Relaxed structures from a DFT study of CF4 adsorbed on β-Si3N4(0001) with 6.0 OH and 6.0 NH per nm²

They can include metastable forms and reference structures, such as a clean host or a free molecule. Learned potentials proposed many of the starting structures, and made any amorphous part.

A slab (CF4H36N60O9Si45), relaxed in r2SCAN+rVV10 with the first 60 atoms held:
155
Lattice="13.1581 0 0 -6.5791 11.3953 0 0 0 25" pbc="T T F"
H 10.907 0.976 5
H 6.859 1.361 5
H 1.971 1.461 5
H 4.328 4.775 5
H 0.28 5.159 5
H 8.55 5.26 5
H -2.251 8.573 5
H 6.859 8.957 5
H 1.971 9.058 5
H 4.546 1.866 5.36
H -0.657 2.727 5.36
H 9.268 3.005 5.359
H -2.033 5.664 5.36
H 5.922 6.525 5.36
H 2.689 6.803 5.359
H 4.546 9.463 5.36
H -0.657 10.323 5.36
H -3.89 10.602 5.359
N 8.772 0 6.197
Si 10.487 0.212 6.197
Si 7.731 1.379 6.197
Si 1.52 2.207 6.197
N -0.203 2.392 6.197
N 4.609 2.426 6.197
N 8.752 2.779 6.197
N 2.193 3.798 6.197
Si 3.908 4.011 6.197
Si 1.152 5.177 6.197
Si 8.099 6.006 6.197
N -1.97 6.225 6.197
N 6.376 6.191 6.197
N 2.173 6.577 6.197
N -4.386 7.597 6.197
Si -2.672 7.809 6.197
Si 7.731 8.975 6.197
Si 1.52 9.804 6.197
N -0.203 9.989 6.197
N 4.609 10.023 6.197
N -4.406 10.375 6.197
N 4.386 0 7.649
N 10.985 1.02 7.649
N 1.97 1.372 7.649
N 6.782 1.406 7.649
Si 5.059 1.591 7.649
Si -1.152 2.42 7.649
Si 9.251 3.586 7.649
N -2.193 3.799 7.649
N 4.406 4.818 7.649
N 0.203 5.205 7.649
N 8.549 5.171 7.649
Si -1.52 5.389 7.649
Si 5.427 6.218 7.649
Si 2.672 7.384 7.649
N 4.386 7.597 7.649
N -2.173 8.617 7.649
N 1.97 8.969 7.649
N 6.782 9.003 7.649
Si 5.059 9.188 7.649
Si -1.152 10.017 7.649
Si -3.908 11.183 7.649
N 8.772 0 9.119
Si 10.492 0.198 9.098
Si 7.74 1.39 9.098
Si 1.505 2.209 9.099
N -0.221 2.397 9.099
N 4.614 2.409 9.1
N 8.765 2.791 9.099
N 2.193 3.798 9.12
Si 3.913 3.997 9.099
Si 1.161 5.189 9.098
Si 8.083 6.008 9.098
N -1.966 6.207 9.099
N 6.357 6.196 9.1
N 2.187 6.59 9.1
N -4.386 7.597 9.119
Si -2.666 7.796 9.098
Si 7.74 8.988 9.098
Si 1.504 9.806 9.098
N -0.222 9.994 9.101
N 4.613 10.005 9.1
N -4.393 10.389 9.101
N 10.995 0.994 10.549
N 6.8 1.429 10.55
N 0.221 5.227 10.549
N 8.521 5.174 10.548
N 1.941 1.376 10.551
Si 5.079 1.587 10.563
Si -1.166 2.405 10.562
Si 9.245 3.606 10.561
N 4.415 4.793 10.55
Si -1.5 5.385 10.562
Si 5.413 6.203 10.565
Si 2.664 7.404 10.565
N -2.163 8.591 10.55
N 1.941 8.973 10.551
N 6.8 9.025 10.55
Si 5.079 9.184 10.565
Si -1.165 10.002 10.566
Si -3.914 11.201 10.565
N 4.386 0 10.662
N -2.193 3.799 10.658
N 4.386 7.597 10.664
Si 10.47 0.223 12.017
Si 7.734 1.362 12.015
Si 1.532 2.219 12.017
N -0.17 2.423 11.967
N 4.568 2.445 11.966
N 8.762 2.734 11.966
Si 3.889 4.019 12.018
Si 1.151 5.158 12.017
Si 8.115 6.015 12.016
N -2.013 6.239 11.967
N 6.411 6.216 11.97
N 2.177 6.532 11.97
Si -2.688 7.815 12.016
Si 7.732 8.955 12.017
Si 1.535 9.816 12.018
N -0.169 10.018 11.972
N 4.568 10.042 11.97
N -4.4 10.331 11.972
N 8.773 0.001 12.143
N 2.192 3.798 12.145
N 8.772 7.595 12.141
H 4.118 1.822 12.637
H 9.53 2.645 12.631
H -0.477 3.133 12.632
H -2.475 5.618 12.632
H 2.946 6.442 12.635
H 6.105 6.925 12.635
H 4.106 9.422 12.635
H -3.633 10.245 12.639
H -0.481 10.722 12.641
H 1.86 0.436 13.242
O 10.925 1.092 13.32
O 6.763 1.336 13.325
O 2.039 1.387 13.325
H 11.843 1.398 13.255
H 6.038 1.978 13.254
H 8.447 4.238 13.254
O 4.343 4.887 13.323
O 0.171 5.117 13.321
H 5.262 5.192 13.258
O 8.64 5.187 13.32
H -0.554 5.759 13.253
H 1.867 8.04 13.257
O -2.235 8.671 13.326
O 6.753 8.913 13.322
H -1.322 8.991 13.266
O 2.061 8.988 13.322
H 6.029 9.556 13.257
F -2.222 11.365 14.419
F 4.472 2.009 15.143
C 4.348 0.742 15.51
F 3.21 0.572 16.151
F 5.359 0.403 16.285

A slab (CF4H36N60O9Si45), relaxed in r2SCAN+rVV10 with the first 60 atoms held:
155
Lattice="13.1581 0 0 -6.5791 11.3953 0 0 0 25" pbc="T T F"
H 10.907 0.976 5
H 6.859 1.361 5
H 1.971 1.461 5
H 4.328 4.775 5
H 0.28 5.159 5
H 8.55 5.26 5
H -2.251 8.573 5
H 6.859 8.957 5
H 1.971 9.058 5
H 4.546 1.866 5.36
H -0.657 2.727 5.36
H 9.268 3.005 5.359
H -2.033 5.664 5.36
H 5.922 6.525 5.36
H 2.689 6.803 5.359
H 4.546 9.463 5.36
H -0.657 10.323 5.36
H -3.89 10.602 5.359
N 8.772 0 6.197
Si 10.487 0.212 6.197
Si 7.731 1.379 6.197
Si 1.52 2.207 6.197
N -0.203 2.392 6.197
N 4.609 2.426 6.197
N 8.752 2.779 6.197
N 2.193 3.798 6.197
Si 3.908 4.011 6.197
Si 1.152 5.177 6.197
Si 8.099 6.006 6.197
N -1.97 6.225 6.197
N 6.376 6.191 6.197
N 2.173 6.577 6.197
N -4.386 7.597 6.197
Si -2.672 7.809 6.197
Si 7.731 8.975 6.197
Si 1.52 9.804 6.197
N -0.203 9.989 6.197
N 4.609 10.023 6.197
N -4.406 10.375 6.197
N 4.386 0 7.649
N 10.985 1.02 7.649
N 1.97 1.372 7.649
N 6.782 1.406 7.649
Si 5.059 1.591 7.649
Si -1.152 2.42 7.649
Si 9.251 3.586 7.649
N -2.193 3.799 7.649
N 4.406 4.818 7.649
N 0.203 5.205 7.649
N 8.549 5.171 7.649
Si -1.52 5.389 7.649
Si 5.427 6.218 7.649
Si 2.672 7.384 7.649
N 4.386 7.597 7.649
N -2.173 8.617 7.649
N 1.97 8.969 7.649
N 6.782 9.003 7.649
Si 5.059 9.188 7.649
Si -1.152 10.017 7.649
Si -3.908 11.183 7.649
N 8.772 0 9.12
Si 10.492 0.198 9.098
Si 7.739 1.391 9.098
Si 1.505 2.209 9.098
N -0.221 2.397 9.099
N 4.614 2.408 9.101
N 8.765 2.791 9.099
N 2.193 3.798 9.119
Si 3.913 3.997 9.099
Si 1.161 5.189 9.098
Si 8.083 6.008 9.098
N -1.966 6.207 9.099
N 6.357 6.196 9.1
N 2.187 6.59 9.1
N -4.386 7.597 9.119
Si -2.666 7.795 9.098
Si 7.74 8.988 9.099
Si 1.504 9.806 9.098
N -0.221 9.994 9.1
N 4.614 10.005 9.1
N -4.393 10.389 9.101
N 10.995 0.994 10.549
N 0.22 5.228 10.548
N 8.521 5.175 10.549
N -2.163 8.59 10.55
N 1.941 1.376 10.55
N 6.8 1.43 10.551
Si 5.078 1.587 10.565
Si -1.166 2.405 10.562
Si 9.245 3.606 10.562
N 4.416 4.792 10.55
Si -1.5 5.385 10.561
Si 5.414 6.203 10.565
Si 2.665 7.404 10.565
N 1.943 8.974 10.55
N 6.8 9.026 10.551
Si 5.079 9.185 10.565
Si -1.165 10.001 10.563
Si -3.914 11.202 10.566
N 4.386 0 10.662
N -2.193 3.798 10.658
N 4.386 7.597 10.664
Si 10.47 0.223 12.017
Si 7.734 1.362 12.017
Si 1.532 2.219 12.016
N -0.17 2.422 11.967
N 4.567 2.443 11.972
N 8.762 2.734 11.967
Si 3.889 4.02 12.017
Si 1.151 5.159 12.016
Si 8.116 6.015 12.017
N -2.013 6.238 11.966
N 6.412 6.216 11.97
N 2.177 6.533 11.97
Si -2.688 7.815 12.016
Si 7.733 8.957 12.018
Si 1.536 9.816 12.017
N -0.167 10.015 11.966
N 4.568 10.042 11.97
N -4.399 10.331 11.972
N 8.772 0.001 12.145
N 2.191 3.8 12.141
N -4.386 7.596 12.143
H 4.109 1.823 12.639
H 9.531 2.646 12.631
H -0.477 3.133 12.632
H -2.474 5.618 12.631
H 2.945 6.443 12.635
H 6.106 6.927 12.635
H 4.106 9.421 12.635
H -3.633 10.249 12.64
H -0.482 10.716 12.637
H 6.026 1.969 13.242
H 1.867 0.448 13.266
O 10.925 1.092 13.321
O 6.76 1.338 13.324
O 2.047 1.399 13.326
H 11.843 1.399 13.254
H 8.447 4.238 13.255
O 4.343 4.889 13.322
O 0.171 5.117 13.32
H 5.261 5.194 13.257
O 8.641 5.187 13.32
H -0.554 5.759 13.254
H 1.865 8.04 13.258
O -2.224 8.669 13.325
O 6.753 8.915 13.322
H -1.306 8.975 13.254
O 2.061 8.988 13.322
H 6.029 9.557 13.257
F 4.371 0.043 14.419
F -0.501 10.315 15.143
C -1.536 11.058 15.51
F 5.467 0.733 16.151
F -2.336 10.354 16.285

A slab (CF4H36N60O9Si45), relaxed in r2SCAN+rVV10 with the first 60 atoms held:
155
Lattice="13.1581 0 0 -6.5791 11.3953 0 0 0 25" pbc="T T F"
H 10.907 0.976 5
H 6.859 1.361 5
H 1.971 1.461 5
H 4.328 4.775 5
H 0.28 5.159 5
H 8.55 5.26 5
H -2.251 8.573 5
H 6.859 8.957 5
H 1.971 9.058 5
H 4.546 1.866 5.36
H -0.657 2.727 5.36
H 9.268 3.005 5.359
H -2.033 5.664 5.36
H 5.922 6.525 5.36
H 2.689 6.803 5.359
H 4.546 9.463 5.36
H -0.657 10.323 5.36
H -3.89 10.602 5.359
N 8.772 0 6.197
Si 10.487 0.212 6.197
Si 7.731 1.379 6.197
Si 1.52 2.207 6.197
N -0.203 2.392 6.197
N 4.609 2.426 6.197
N 8.752 2.779 6.197
N 2.193 3.798 6.197
Si 3.908 4.011 6.197
Si 1.152 5.177 6.197
Si 8.099 6.006 6.197
N -1.97 6.225 6.197
N 6.376 6.191 6.197
N 2.173 6.577 6.197
N -4.386 7.597 6.197
Si -2.672 7.809 6.197
Si 7.731 8.975 6.197
Si 1.52 9.804 6.197
N -0.203 9.989 6.197
N 4.609 10.023 6.197
N -4.406 10.375 6.197
N 4.386 0 7.649
N 10.985 1.02 7.649
N 1.97 1.372 7.649
N 6.782 1.406 7.649
Si 5.059 1.591 7.649
Si -1.152 2.42 7.649
Si 9.251 3.586 7.649
N -2.193 3.799 7.649
N 4.406 4.818 7.649
N 0.203 5.205 7.649
N 8.549 5.171 7.649
Si -1.52 5.389 7.649
Si 5.427 6.218 7.649
Si 2.672 7.384 7.649
N 4.386 7.597 7.649
N -2.173 8.617 7.649
N 1.97 8.969 7.649
N 6.782 9.003 7.649
Si 5.059 9.188 7.649
Si -1.152 10.017 7.649
Si -3.908 11.183 7.649
N 8.772 0 9.12
Si 10.492 0.197 9.098
Si 7.741 1.39 9.097
Si 1.509 2.212 9.099
N -0.218 2.395 9.101
N 4.614 2.412 9.097
N 8.768 2.79 9.099
N 2.192 3.802 9.121
Si 3.913 3.999 9.096
Si 1.159 5.192 9.098
Si 8.085 6.007 9.098
N -1.966 6.207 9.099
N 6.358 6.191 9.1
N 2.185 6.592 9.101
N -4.384 7.595 9.116
Si -2.665 7.797 9.101
Si 7.738 8.982 9.098
Si 1.501 9.807 9.098
N -0.224 9.995 9.102
N 4.614 10.005 9.1
N -4.399 10.389 9.101
N 10.995 0.995 10.549
N 6.8 1.431 10.548
N 4.413 4.797 10.548
N 0.217 5.231 10.549
N 8.52 5.17 10.549
N 1.941 8.976 10.55
N 6.794 8.988 10.54
N 1.962 1.389 10.556
Si 5.079 1.587 10.556
Si -1.164 2.403 10.563
Si 9.245 3.603 10.563
Si -1.506 5.39 10.565
Si 5.416 6.207 10.563
Si 2.664 7.408 10.563
N -2.165 8.593 10.552
Si 5.082 9.181 10.562
Si -1.171 10.004 10.568
Si -3.92 11.196 10.568
N 4.383 0.005 10.659
N -2.191 3.798 10.665
N 4.383 7.596 10.663
N -4.448 10.329 11.931
Si 10.47 0.219 12.015
Si 7.731 1.359 12.015
Si 1.539 2.222 12.005
N -0.162 2.418 11.971
N 4.57 2.451 11.962
N 8.76 2.731 11.968
Si 3.89 4.027 12.01
Si 1.148 5.17 12.012
Si 8.114 6.011 12.017
N -2.017 6.248 11.968
N 6.407 6.207 11.975
N 2.175 6.54 11.971
Si -2.697 7.833 12.027
Si 7.727 8.952 12.013
Si 1.534 9.816 12.017
N -0.168 10.018 11.969
N 4.57 10.042 11.963
N 8.772 0.001 12.146
N 2.189 3.81 12.148
N 8.766 7.59 12.143
H 4.113 1.815 12.613
H 9.531 2.637 12.629
H -0.475 3.134 12.626
H -2.489 5.628 12.627
H 2.946 6.448 12.632
H 6.11 6.93 12.631
H 4.127 9.42 12.639
H -0.486 10.713 12.644
H -3.995 10.601 12.795
H 6.026 1.976 13.23
H 8.45 4.227 13.238
H 5.258 5.199 13.249
H -0.574 5.76 13.224
O 10.928 1.087 13.32
O 6.747 1.332 13.318
O 2.088 1.361 13.301
H 11.85 1.382 13.251
O 4.343 4.881 13.326
O 0.165 5.134 13.317
O 8.637 5.176 13.319
H 1.862 8.04 13.25
O -2.221 8.656 13.347
O 6.754 8.901 13.324
H -1.307 8.966 13.278
O 2.056 8.988 13.323
H 6.061 9.577 13.288
H 2.125 1.878 14.112
F -0.461 2.8 15.174
F 1.577 3.466 15.483
C 0.358 3.413 16.023
F -0.073 4.628 16.268
F 0.417 2.718 17.145
